Relaxed structures: Ni3Ga7 with Zn on 7 of 14 Ga sites

The cell and atoms relaxed within their starting symmetry. The learned potential PET-MAD chose the sites of any additives.

The crystal (Ga7Ni6Zn7), relaxed in r2SCAN:
20
Lattice="6.9901 -0.2338 0.252 -2.5339 7.1119 -0.033 -2.0386 -3.3922 5.7225" pbc="T T T"
Zn 2.247 -0.051 0.127
Ga -1.731 4.866 0.119
Ni 1.555 2.434 0.195
Zn 1.005 4.634 1.324
Zn 3.489 2.839 1.763
Ga 0.709 0.944 1.919
Ni -1.617 1.33 2.002
Zn 3.445 5.778 2.01
Ni 1.505 -1.324 2.259
Ga 3.363 0.033 2.838
Ga -1.007 3.494 2.978
Ni 3.379 -2.242 3.775
Ni -2.939 2.304 3.783
Zn 1.672 2.54 3.805
Zn -3.65 4.719 3.922
Ga -1.096 0.807 4.325
Ga 1.51 -1.137 4.712
Ni 0.917 1.043 5.633
Zn 0.274 3.481 5.764
Ga 4.156 -1.396 5.908
